Relaxed structures from a DFT study of CH2C(CH2)NC adsorbed on Ni/Si-terminated NiSi(111)

They can include metastable forms and reference structures, such as a clean host or a free molecule. Learned potentials proposed many of the starting structures, and made any amorphous part.

A slab (C4H4NNi42Si48), relaxed in rev-vdW-DF2 with the first 51 atoms held:
99
Lattice="12.2077 0 0 -3.6401 9.4845 0 0 0 25" pbc="T T F"
Si 10.925 0.632 6
Si 5.643 3.794 6
Si 0.36 6.955 6
Ni 10.224 2.833 6.214
Ni 4.942 5.995 6.214
Ni -0.341 9.156 6.214
Si 5.426 0.475 6.349
Si 0.144 3.637 6.349
Si 7.069 6.798 6.349
Si 1.746 1.488 6.425
Si 8.671 4.65 6.425
Si 3.389 7.811 6.425
Ni 3.874 2.291 6.56
Ni -1.409 5.453 6.56
Ni 5.516 8.614 6.56
Si 8.455 1.331 6.774
Si 3.172 4.492 6.774
Si -2.11 7.654 6.774
Ni 6.365 2.25 7.511
Ni 1.083 5.412 7.511
Ni 8.008 8.573 7.511
Ni -0.119 1.743 7.78
Ni 6.806 4.905 7.78
Ni 1.523 8.066 7.78
Si 9.998 2.662 8.517
Si 4.716 5.824 8.517
Si -0.567 8.985 8.517
Ni 2.372 1.702 8.731
Ni 9.297 4.863 8.731
Ni 4.015 8.025 8.731
Si 6.102 0.357 8.942
Si 4.499 2.505 8.866
Si 0.82 3.518 8.942
Si -0.783 5.667 8.866
Si 7.745 6.68 8.942
Si 6.142 8.828 8.866
Ni 8.229 1.16 9.077
Ni 2.947 4.321 9.077
Ni -2.336 7.483 9.077
Si 0.603 0.2 9.291
Si 7.528 3.361 9.291
Si 2.246 6.522 9.291
Ni 10.721 1.119 10.028
Ni 5.438 4.28 10.028
Ni 0.156 7.441 10.028
Ni 4.236 0.612 10.296
Ni -1.046 3.773 10.296
Ni 5.879 6.934 10.296
Si 2.147 1.531 11.033
Si 9.072 4.692 11.033
Si 3.789 7.854 11.033
Ni 6.725 0.571 11.226
Ni 1.423 3.721 11.265
Ni 8.336 6.874 11.261
Si 8.863 1.373 11.421
Si 3.573 4.488 11.408
Si -0.106 5.553 11.397
Si -1.715 7.692 11.39
Si 5.176 2.365 11.498
Si 6.801 8.71 11.492
Ni 7.312 3.196 11.633
Ni 2.04 6.329 11.57
Ni -3.264 9.478 11.553
Si -0.337 2.213 11.778
Si 6.577 5.384 11.779
Si 1.323 8.553 11.788
Ni 4.478 6.292 12.53
Ni 9.745 3.151 12.607
Ni -1.979 5.824 12.734
Ni -0.834 9.426 12.652
Ni 4.915 8.962 12.848
Ni 3.282 2.602 12.865
Si 6.523 0.266 13.61
Ni 0.479 5.652 13.585
Ni 5.709 2.517 13.734
Si 1.229 3.408 13.653
Si 8.337 6.807 13.805
Ni 7.369 8.899 13.759
Si 0.905 0.229 13.864
Si 2.574 6.362 13.947
Si 9.472 1.233 14.044
Ni -0.568 1.917 13.965
Si 4.15 4.412 14.03
Ni 6.319 5.107 13.986
Ni 1.142 8.159 13.969
Si 7.87 3.113 14.115
Si -1.113 4.173 14.217
Si 5.823 7.287 14.157
Si -1.021 7.389 14.151
Si 4.202 0.889 14.28
C 7.875 4.759 14.948
N 8.638 5.8 15.384
C 9.858 5.762 15.982
C -1.683 4.478 16.107
C -1.652 7.035 16.066
H -2.309 7.87 16.337
H 9.847 3.647 16.351
H -0.751 7.01 16.687
H -0.797 4.481 16.753

A slab (C4H4NNi42Si48), relaxed in rev-vdW-DF2 with the first 51 atoms held:
99
Lattice="12.2077 0 0 -3.6401 9.4845 0 0 0 25" pbc="T T F"
Si 10.925 0.632 6
Si 5.643 3.794 6
Si 0.36 6.955 6
Ni 10.224 2.833 6.214
Ni 4.942 5.995 6.214
Ni -0.341 9.156 6.214
Si 5.426 0.475 6.349
Si 0.144 3.637 6.349
Si 7.069 6.798 6.349
Si 1.746 1.488 6.425
Si 8.671 4.65 6.425
Si 3.389 7.811 6.425
Ni 3.874 2.291 6.56
Ni -1.409 5.453 6.56
Ni 5.516 8.614 6.56
Si 8.455 1.331 6.774
Si 3.172 4.492 6.774
Si -2.11 7.654 6.774
Ni 6.365 2.25 7.511
Ni 1.083 5.412 7.511
Ni 8.008 8.573 7.511
Ni -0.119 1.743 7.78
Ni 6.806 4.905 7.78
Ni 1.523 8.066 7.78
Si 9.998 2.662 8.517
Si 4.716 5.824 8.517
Si -0.567 8.985 8.517
Ni 2.372 1.702 8.731
Ni 9.297 4.863 8.731
Ni 4.015 8.025 8.731
Si 6.102 0.357 8.942
Si 4.499 2.505 8.866
Si 0.82 3.518 8.942
Si -0.783 5.667 8.866
Si 7.745 6.68 8.942
Si 6.142 8.828 8.866
Ni 8.229 1.16 9.077
Ni 2.947 4.321 9.077
Ni -2.336 7.483 9.077
Si 0.603 0.2 9.291
Si 7.528 3.361 9.291
Si 2.246 6.522 9.291
Ni 10.721 1.119 10.028
Ni 5.438 4.28 10.028
Ni 0.156 7.441 10.028
Ni 4.236 0.612 10.296
Ni -1.046 3.773 10.296
Ni 5.879 6.934 10.296
Si 2.147 1.531 11.033
Si 9.072 4.692 11.033
Si 3.789 7.854 11.033
Ni 6.723 0.585 11.241
Ni 1.428 3.702 11.232
Ni 8.362 6.894 11.206
Si 8.865 1.363 11.405
Si 3.572 4.514 11.414
Si -1.716 7.667 11.398
Si 5.169 2.387 11.474
Si -0.112 5.531 11.469
Si 6.814 8.691 11.472
Ni 0.39 0.013 11.565
Ni 7.308 3.175 11.596
Ni 2.031 6.331 11.588
Si 1.376 8.552 11.729
Si 6.62 5.397 11.792
Si -0.373 2.235 11.863
Ni 4.504 6.306 12.546
Ni -0.784 9.411 12.542
Ni 9.746 3.152 12.622
Ni 3.257 2.604 12.824
Ni -2.004 5.839 12.837
Ni 4.929 8.936 12.839
Si 6.52 0.303 13.645
Si 1.256 3.482 13.598
Si 8.198 6.659 13.6
Ni 5.675 2.512 13.716
Ni 0.475 5.707 13.707
Ni 7.436 8.91 13.667
Si 1.018 0.45 13.826
Ni 1.217 8.152 13.882
Si 9.391 1.231 13.984
Si 7.792 3.245 13.975
Si 4.213 4.392 14.008
Ni 6.407 5.063 13.979
Si 2.619 6.337 13.963
Si -0.97 7.504 14.106
Si 4.106 0.904 14.247
Ni -0.653 2.031 14.215
Si -1.141 4.272 14.224
Si 5.88 7.288 14.231
C 1.78 0.178 15.651
C -1.725 8.151 15.794
C 3.102 0.907 15.89
C -0.124 1.522 15.914
H -2.704 7.68 15.958
H 2.919 1.966 16.127
N 0.682 0.824 16.48
H -1.05 7.867 16.621
H 3.659 0.458 16.729

A slab (C4H4NNi42Si48), relaxed in rev-vdW-DF2 with the first 51 atoms held:
99
Lattice="12.2077 0 0 -3.6401 9.4845 0 0 0 25" pbc="T T F"
Si 10.925 0.632 6
Si 5.643 3.794 6
Si 0.36 6.955 6
Ni 10.224 2.833 6.214
Ni 4.942 5.995 6.214
Ni -0.341 9.156 6.214
Si 5.426 0.475 6.349
Si 0.144 3.637 6.349
Si 7.069 6.798 6.349
Si 1.746 1.488 6.425
Si 8.671 4.65 6.425
Si 3.389 7.811 6.425
Ni 3.874 2.291 6.56
Ni -1.409 5.453 6.56
Ni 5.516 8.614 6.56
Si 8.455 1.331 6.774
Si 3.172 4.492 6.774
Si -2.11 7.654 6.774
Ni 6.365 2.25 7.511
Ni 1.083 5.412 7.511
Ni 8.008 8.573 7.511
Ni -0.119 1.743 7.78
Ni 6.806 4.905 7.78
Ni 1.523 8.066 7.78
Si 9.998 2.662 8.517
Si 4.716 5.824 8.517
Si -0.567 8.985 8.517
Ni 2.372 1.702 8.731
Ni 9.297 4.863 8.731
Ni 4.015 8.025 8.731
Si 6.102 0.357 8.942
Si 4.499 2.505 8.866
Si 0.82 3.518 8.942
Si -0.783 5.667 8.866
Si 7.745 6.68 8.942
Si 6.142 8.828 8.866
Ni 8.229 1.16 9.077
Ni 2.947 4.321 9.077
Ni -2.336 7.483 9.077
Si 0.603 0.2 9.291
Si 7.528 3.361 9.291
Si 2.246 6.522 9.291
Ni 10.721 1.119 10.028
Ni 5.438 4.28 10.028
Ni 0.156 7.441 10.028
Ni 4.236 0.612 10.296
Ni -1.046 3.773 10.296
Ni 5.879 6.934 10.296
Si 2.147 1.531 11.033
Si 9.072 4.692 11.033
Si 3.789 7.854 11.033
Ni 1.442 3.732 11.227
Ni 6.694 0.551 11.262
Ni 8.349 6.883 11.265
Si 8.85 1.367 11.391
Si 3.58 4.532 11.42
Si -1.71 7.649 11.408
Si 6.819 8.714 11.397
Si 5.159 2.386 11.492
Si -0.107 5.526 11.498
Ni 0.398 0.006 11.57
Ni 7.302 3.154 11.554
Ni 2.03 6.356 11.633
Si -0.32 2.23 11.788
Si 6.59 5.374 11.776
Si 1.295 8.545 11.779
Ni -0.804 9.453 12.53
Ni 4.464 6.309 12.605
Ni 9.731 3.101 12.651
Ni 4.947 8.982 12.735
Ni 3.273 2.636 12.848
Ni -1.999 5.762 12.865
Si 1.241 3.425 13.61
Ni 7.405 8.809 13.585
Ni 0.427 5.676 13.733
Si 8.156 6.566 13.653
Si 6.697 0.48 13.81
Ni 5.726 2.571 13.759
Si 0.932 0.037 13.947
Si 7.831 3.378 13.867
Ni -0.502 1.832 13.969
Si 4.192 4.391 14.042
Ni 6.361 5.071 13.961
Si -1.131 7.573 14.03
Ni 1.038 8.267 13.986
Si 2.589 6.269 14.113
Si 4.181 0.961 14.158
Si 9.544 1.058 14.157
Si 5.814 7.326 14.215
Si -1.081 4.048 14.279
C 2.592 7.914 14.947
N 3.358 8.952 15.387
C 4.578 8.905 15.985
C 8.924 0.687 16.075
C 5.237 7.615 16.105
H 4.552 6.787 16.338
H 8.275 1.525 16.357
H 9.831 0.653 16.687
H 6.12 7.609 16.755

A slab (C4H4NNi42Si48), relaxed in rev-vdW-DF2 with the first 51 atoms held:
99
Lattice="12.2077 0 0 -3.6401 9.4845 0 0 0 25" pbc="T T F"
Si 10.925 0.632 6
Si 5.643 3.794 6
Si 0.36 6.955 6
Ni 10.224 2.833 6.214
Ni 4.942 5.995 6.214
Ni -0.341 9.156 6.214
Si 5.426 0.475 6.349
Si 0.144 3.637 6.349
Si 7.069 6.798 6.349
Si 1.746 1.488 6.425
Si 8.671 4.65 6.425
Si 3.389 7.811 6.425
Ni 3.874 2.291 6.56
Ni -1.409 5.453 6.56
Ni 5.516 8.614 6.56
Si 8.455 1.331 6.774
Si 3.172 4.492 6.774
Si -2.11 7.654 6.774
Ni 6.365 2.25 7.511
Ni 1.083 5.412 7.511
Ni 8.008 8.573 7.511
Ni -0.119 1.743 7.78
Ni 6.806 4.905 7.78
Ni 1.523 8.066 7.78
Si 9.998 2.662 8.517
Si 4.716 5.824 8.517
Si -0.567 8.985 8.517
Ni 2.372 1.702 8.731
Ni 9.297 4.863 8.731
Ni 4.015 8.025 8.731
Si 6.102 0.357 8.942
Si 4.499 2.505 8.866
Si 0.82 3.518 8.942
Si -0.783 5.667 8.866
Si 7.745 6.68 8.942
Si 6.142 8.828 8.866
Ni 8.229 1.16 9.077
Ni 2.947 4.321 9.077
Ni -2.336 7.483 9.077
Si 0.603 0.2 9.291
Si 7.528 3.361 9.291
Si 2.246 6.522 9.291
Ni 10.721 1.119 10.028
Ni 5.438 4.28 10.028
Ni 0.156 7.441 10.028
Ni 4.236 0.612 10.296
Ni -1.046 3.773 10.296
Ni 5.879 6.934 10.296
Si 2.147 1.531 11.033
Si 9.072 4.692 11.033
Si 3.789 7.854 11.033
Ni 6.713 0.573 11.224
Ni 1.445 3.715 11.231
Ni 8.314 6.904 11.276
Si 8.849 1.278 11.415
Si 3.59 4.467 11.436
Si -0.071 5.537 11.413
Si -1.749 7.63 11.44
Si 5.17 2.357 11.512
Si 6.879 8.731 11.528
Ni 0.428 0.016 11.626
Ni 7.307 3.137 11.627
Ni 2.065 6.313 11.588
Si 6.655 5.333 11.719
Si 1.384 8.541 11.723
Si -0.358 2.241 11.755
Ni 9.738 3.075 12.472
Ni 4.577 6.245 12.532
Ni -0.746 9.381 12.529
Ni -1.939 5.694 12.746
Ni 3.27 2.498 12.866
Ni 5.007 8.869 12.862
Si 6.584 0.158 13.63
Si 1.263 3.413 13.592
Si 1.149 0.924 13.723
Ni 0.548 5.54 13.673
Si 6.415 7.104 13.705
Ni 5.653 2.326 13.819
Ni -0.68 2.073 13.945
Ni 6.505 4.834 13.905
Si -0.813 7.31 13.89
Ni 1.359 7.983 13.856
Ni 7.549 9.028 13.916
Si 9.47 1.192 14.035
Si 4.293 4.282 14.012
Si 2.702 6.152 13.958
Si 7.824 2.97 14.07
Si 4.11 0.648 14.354
Si -1.262 4.176 14.351
Si 8.741 5.352 14.417
C 2.348 0.035 14.792
N -1.663 8.204 15.206
C -2.92 7.915 15.682
C 8.308 8.909 15.903
C 9.004 6.49 15.991
H 0.091 0.432 16.133
H 9.86 6.053 16.529
H 7.449 8.602 16.503
H 8.107 6.404 16.619

A slab (C4H4NNi42Si48), relaxed in rev-vdW-DF2 with the first 51 atoms held:
99
Lattice="12.2077 0 0 -3.6401 9.4845 0 0 0 25" pbc="T T F"
Si 10.925 0.632 6
Si 5.643 3.794 6
Si 0.36 6.955 6
Ni 10.224 2.833 6.214
Ni 4.942 5.995 6.214
Ni -0.341 9.156 6.214
Si 5.426 0.475 6.349
Si 0.144 3.637 6.349
Si 7.069 6.798 6.349
Si 1.746 1.488 6.425
Si 8.671 4.65 6.425
Si 3.389 7.811 6.425
Ni 3.874 2.291 6.56
Ni -1.409 5.453 6.56
Ni 5.516 8.614 6.56
Si 8.455 1.331 6.774
Si 3.172 4.492 6.774
Si -2.11 7.654 6.774
Ni 6.365 2.25 7.511
Ni 1.083 5.412 7.511
Ni 8.008 8.573 7.511
Ni -0.119 1.743 7.78
Ni 6.806 4.905 7.78
Ni 1.523 8.066 7.78
Si 9.998 2.662 8.517
Si 4.716 5.824 8.517
Si -0.567 8.985 8.517
Ni 2.372 1.702 8.731
Ni 9.297 4.863 8.731
Ni 4.015 8.025 8.731
Si 6.102 0.357 8.942
Si 4.499 2.505 8.866
Si 0.82 3.518 8.942
Si -0.783 5.667 8.866
Si 7.745 6.68 8.942
Si 6.142 8.828 8.866
Ni 8.229 1.16 9.077
Ni 2.947 4.321 9.077
Ni -2.336 7.483 9.077
Si 0.603 0.2 9.291
Si 7.528 3.361 9.291
Si 2.246 6.522 9.291
Ni 10.721 1.119 10.028
Ni 5.438 4.28 10.028
Ni 0.156 7.441 10.028
Ni 4.236 0.612 10.296
Ni -1.046 3.773 10.296
Ni 5.879 6.934 10.296
Si 2.147 1.531 11.033
Si 9.072 4.692 11.033
Si 3.789 7.854 11.033
Ni 1.432 3.741 11.234
Ni 8.344 6.878 11.206
Ni 6.714 0.571 11.273
Si 8.877 1.362 11.319
Si 3.571 4.53 11.4
Si -1.736 7.655 11.405
Si 5.137 2.392 11.456
Si -0.138 5.544 11.47
Si 6.775 8.695 11.521
Ni 0.362 0.016 11.595
Ni 7.286 3.194 11.561
Ni 2.013 6.336 11.589
Si -0.305 2.231 11.749
Si 1.295 8.54 11.789
Si 6.571 5.39 11.856
Ni -0.798 9.44 12.502
Ni 9.781 3.104 12.594
Ni 4.459 6.319 12.606
Ni 3.267 2.615 12.844
Ni -2.046 5.768 12.847
Ni 4.884 9.08 12.904
Si 7.817 2.11 13.507
Si 1.258 3.507 13.629
Si 8.166 6.684 13.575
Si 6.4 0.098 13.686
Ni 5.638 2.484 13.7
Ni 0.389 5.687 13.694
Ni 7.377 8.9 13.74
Ni -0.361 1.853 13.915
Si 0.989 0.011 13.956
Si 4.128 4.395 13.996
Si 2.504 6.357 13.965
Si -1.13 7.545 14.025
Ni 1.055 8.15 13.996
Ni 6.274 5.189 14.126
Si 4.067 0.895 14.284
Si -1.135 4.075 14.26
Si 5.767 7.417 14.254
Si 9.756 1.243 14.436
C 7.34 4.488 15.389
N 8.218 3.904 15.961
C 10.59 4.098 16.189
C 9.365 3.299 16.302
C 9.395 1.852 16.377
H -1.769 5.157 16.441
H 8.44 1.39 16.656
H -0.778 3.679 16.757
H 10.233 1.454 16.96
